Relaxed surfaces of Ba3NbO6 (P1)

Miller indices refer to the conventional cell with roughly a = 6.2 Å, b = 6.2 Å, c = 6.5 Å, alpha = 61.4°, beta = 61.6°, gamma = 61.3°. A slab's termination, or an adsorbate's site, needn't be the most stable one. Unless it was free, the lattice is the bulk crystal's, which may come from another functional.

A (101) slab (18 Ba, 6 Nb and 36 O atoms, net moment 4 μB), relaxed in r2SCAN with the first 24 atoms held:
60
Lattice="6.411 0 0 -0.2682 12.2461 0 0 0 29.1716" pbc="T T F"
O 6.022 4.876 12.179
O 5.888 10.999 12.179
O 2.405 3.782 12.357
O 2.271 9.905 12.357
O 0.187 2.821 13.984
O 0.053 8.944 13.984
Ba 0.503 0.098 14.336
Ba 0.369 6.221 14.336
Ba 3.974 3.09 14.414
Ba 3.84 9.213 14.414
O 4.299 0.474 14.558
O 4.164 6.598 14.558
O 2.307 5.104 16.02
O 2.173 11.227 16.02
O 5.157 4.7 16.438
O 5.023 10.823 16.438
Nb 3.905 0.098 16.492
Nb 3.771 6.221 16.492
O 3.127 1.873 16.636
Ba 0.769 3.083 16.55
O 2.993 7.996 16.636
Ba 0.635 9.206 16.55
O 5.921 0.778 16.814
O 5.787 6.901 16.814
O 3.925 6.665 9.168
O 3.108 5.615 9.336
O 2.845 12.173 9.697
Ba 3.24 2.654 10.004
Ba 3.258 9.439 10.038
O 0.807 3.499 10.112
Ba 0.293 6.176 10.072
O 0.704 9.516 10.102
Ba 0.368 12.12 10.058
O 5.3 2.005 11.567
O 5.127 8.163 11.593
O 1.759 1.58 12.004
Nb 0.366 3.111 11.981
O 1.383 7.378 11.953
Nb 0.397 9.167 12.039
Ba 3.61 6.153 12.127
Ba 3.537 12.146 12.164
O 3.537 6.065 18.499
O 3.507 11.993 18.529
Ba 3.834 9.303 18.657
Ba 4.082 3.239 18.818
Ba 0.788 6.154 18.808
Ba 1.107 0.191 18.926
O 1.495 3.686 18.86
O 1.22 9.769 18.96
O 5.867 4.584 20.417
O 5.74 8.037 20.352
O 5.986 1.863 20.463
O 2.356 1.831 20.593
Nb 0.983 3.287 20.616
Nb 0.691 9.271 20.67
Ba 4.3 0.273 21.12
Ba 3.94 6.158 21.169
O 2.293 8.525 21.23
O 0.011 10.876 21.267
O 2.012 4.468 21.617

A (101) slab (9 Ba, 3 Nb and 18 O atoms, net moment 3 μB), relaxed in r2SCAN with the first 10 atoms held:
30
Lattice="6.1245 0 0 0.1404 6.4095 0 0 0 27.7101" pbc="T T F"
O 1.072 2.418 12.357
Nb 6.112 3.906 12.83
O 1.538 5.259 12.775
Ba 3.059 0.837 12.888
O 4.321 3.167 12.974
O 5.476 5.936 13.152
O 0.263 3.697 14.779
Ba 2.993 3.954 15.131
Ba 6.061 1.081 15.209
O 2.559 1.347 15.353
O 4.476 6.042 7.785
Ba 6.022 3.955 8.172
Nb 3.063 0.527 8.751
O 1.769 2.096 8.78
O 4.024 2.326 8.765
O 1.72 5.729 8.799
O 3.532 0.159 10.518
Ba 0.022 0.477 10.646
Ba 2.984 3.901 10.657
O 5.799 4.261 10.876
O 4.053 5.823 16.974
Nb 2.857 0.973 17.307
O 4.49 2.259 17.321
Ba 6.187 4.27 17.332
O 1.046 0.281 17.43
O 2.328 3.001 17.622
O 3.088 0.735 19.269
Ba 5.727 0.918 19.466
Ba 3.226 4.612 19.5
O 5.625 4.919 19.752

A (011) slab (18 Ba, 6 Nb and 36 O atoms, net moment 4 μB), relaxed in r2SCAN with the first 22 atoms held:
60
Lattice="6.4057 0 0 0.2205 12.208 0 0 0 29.2245" pbc="T T F"
O 4.519 4.293 12.375
O 4.63 10.397 12.375
O 6.186 3.157 13.521
O 6.296 9.261 13.521
Ba 5.94 0.108 13.626
Ba 6.05 6.212 13.626
Ba 2.596 3.23 13.906
Ba 2.707 9.334 13.906
O 2.091 0.616 14.121
O 2.201 6.72 14.121
O 4.4 5.382 15.729
O 4.51 11.486 15.729
Nb 2.645 0.207 15.939
O 1.642 4.673 15.942
Nb 2.755 6.311 15.939
O 1.752 10.777 15.942
O 3.599 1.974 15.999
O 3.709 8.078 15.999
Ba 5.827 3.245 16.087
Ba 5.937 9.349 16.087
O 1.025 1.292 16.85
O 1.135 7.396 16.85
O 3.747 6.243 8.949
O 2.282 6.251 8.951
O 3.406 0.771 9.089
Ba 5.807 0.247 9.414
Ba 3.116 3.157 9.379
Ba 3.277 8.79 9.445
Ba 6.223 6.182 9.521
O 5.559 9.853 9.649
O 5.651 3.578 9.66
O 1.403 8.354 11.22
O 1.448 2.347 11.3
O 4.998 7.769 11.349
Nb 6.2 9.396 11.424
Ba 2.8 0.129 11.492
O 5.082 1.566 11.532
Nb 6.16 3.204 11.479
O 0.773 11.099 11.463
O 0.671 5.003 11.589
Ba 2.917 6.159 11.627
O 2.618 0.069 18.082
O 2.877 6.353 18.057
Ba 2.653 9.263 18.085
Ba 2.409 3.186 18.248
Ba 5.764 6.301 18.322
O 4.972 3.831 18.388
Ba 5.423 0.369 18.469
O 5.281 9.884 18.489
O 0.633 4.717 19.887
O 0.745 8.153 19.979
O 0.478 2.009 20.137
O 4.124 1.972 20.126
Nb 5.495 3.433 20.153
Nb 5.781 9.389 20.217
Ba 2.166 0.445 20.772
Ba 2.521 6.239 20.779
O 4.195 8.608 20.765
O 6.417 11.012 20.833
O 4.519 4.609 21.203

A (01-1) slab (24 Ba, 8 Nb and 48 O atoms, net moment 8 μB), relaxed in r2SCAN with the first 32 atoms held:
80
Lattice="8.9627 0 0 -0.1253 12.2094 0 0 0 28.5524" pbc="T T F"
O 8.572 0.557 11.991
O 8.51 6.662 11.991
Ba 8.785 3.183 12.437
Ba 8.722 9.288 12.437
Ba 2.158 0.124 12.58
Nb 6.791 0.14 12.647
Ba 4.594 3.119 12.619
Ba 2.095 6.229 12.58
Nb 6.729 6.245 12.647
Ba 4.531 9.224 12.619
O 4.74 0.068 12.804
O 4.678 6.173 12.804
O 6.761 1.924 13.572
O 6.699 8.029 13.572
O 1.44 4.297 14.257
O 7.035 5.349 14.296
O 1.378 10.402 14.257
O 6.972 11.454 14.296
O 2.404 1.594 14.763
O 2.342 7.699 14.763
O 4.229 3.669 15.189
O 4.166 9.774 15.189
Ba 4.504 0.19 15.635
Ba 4.441 6.295 15.635
Ba 0.313 0.126 15.817
Ba 6.777 3.236 15.778
Nb 2.448 3.252 15.845
Ba 0.25 6.231 15.817
Ba 6.714 9.341 15.778
Nb 2.385 9.357 15.845
O 0.397 3.18 16.002
O 0.334 9.285 16.002
O 6.54 5.941 8.299
O 6.477 12.046 8.299
O 2.115 1.684 8.567
O 2.052 7.789 8.567
Ba 4.114 0.188 9.291
Ba 6.518 3.341 9.3
O 3.978 3.614 9.314
Ba 4.051 6.292 9.291
Ba 6.455 9.446 9.3
O 3.915 9.718 9.314
Ba 0.015 0.347 9.404
Ba -0.048 6.452 9.404
O 0.116 3.15 9.697
Nb 2.122 3.174 9.73
O 0.054 9.255 9.697
Nb 2.059 9.278 9.73
O 1.94 5.118 10.176
O 1.877 11.223 10.176
O 5.87 1.262 11.006
O 5.807 7.367 11.006
O 2.33 2.407 11.414
O 2.267 8.511 11.414
O 6.659 4.601 11.515
O 6.596 10.706 11.515
O 2.429 4.992 16.81
O 2.366 11.097 16.81
O 6.7 0.933 16.901
O 6.637 7.038 16.901
O 2.787 2.241 17.461
O 2.724 8.346 17.461
O 7.014 4.294 18.307
O 6.951 10.398 18.307
O 8.931 0.21 18.466
O 8.869 6.315 18.466
Nb 6.911 0.148 18.577
Nb 6.848 6.252 18.577
Ba 0.112 2.942 18.798
Ba 0.05 9.046 18.798
O 4.947 5.883 18.896
O 4.884 11.988 18.896
Ba 2.486 0.013 19.067
Ba 4.9 3.115 19.114
Ba 2.423 6.118 19.067
Ba 4.838 9.219 19.114
O 6.952 1.592 19.779
O 6.889 7.697 19.779
O 2.412 3.43 20.054
O 2.349 9.534 20.054

A (110) slab (18 Ba, 6 Nb and 36 O atoms, net moment 4 μB), relaxed in r2SCAN with the first 24 atoms held:
60
Lattice="6.4223 0 0 -0.0478 12.4542 0 0 0 28.9251" pbc="T T F"
O 4.553 4.332 12.275
O 4.529 10.559 12.275
O 4.406 1.573 12.398
O 4.382 7.8 12.398
Nb 5.709 2.965 13.032
Ba 2.637 6.016 12.996
Nb 5.685 9.192 13.032
Ba 2.613 12.243 12.996
O 0.719 1.495 13.193
O 0.695 7.723 13.193
O 0.66 4.324 13.465
O 0.636 10.551 13.465
O 5.102 2.777 14.823
O 5.078 9.005 14.823
Ba 5.819 6.038 15.08
Ba 5.795 12.265 15.08
Ba 2.351 3.064 15.253
Ba 2.327 9.291 15.253
O 3.209 5.665 15.55
O 3.185 11.892 15.55
O 1.068 1.21 16.65
O 1.044 7.437 16.65
O 0.897 4.679 16.773
O 0.873 10.906 16.773
O 1.462 5.238 7.905
O 1.261 11.245 7.966
Ba 6.246 3.096 8.301
Ba 5.768 9.415 8.271
O 1.968 1.623 8.416
O 3.58 7.662 8.44
Nb 2.887 5.975 8.81
Nb 2.56 12.243 8.809
O 4.164 1.254 8.888
O 4.024 11.006 8.982
O 4.292 4.764 9.087
O 2.145 6.266 10.486
O 1.973 12.157 10.555
Ba 2.928 2.844 10.717
O 6.384 9.041 10.698
Ba 2.664 9.149 10.765
Ba 5.756 12.332 10.838
O 0.154 2.757 11.005
Ba 5.946 6.285 11.018
Ba 5.482 9.131 17.24
Ba 5.557 2.897 17.267
Nb 2.342 6.048 17.293
Nb 2.328 12.276 17.307
O 3.659 1.232 17.877
O 3.77 4.621 17.938
O 3.575 7.478 17.868
O 3.658 10.817 17.964
O 1.6 5.793 19.126
O 1.569 12.104 19.133
Ba 5.542 6.148 19.21
Ba 2.163 9.29 19.227
Ba 5.522 12.111 19.217
Ba 2.339 3.101 19.259
O 5.992 9.056 19.683
O 6.007 2.47 20.081
O 5.07 3.417 20.271
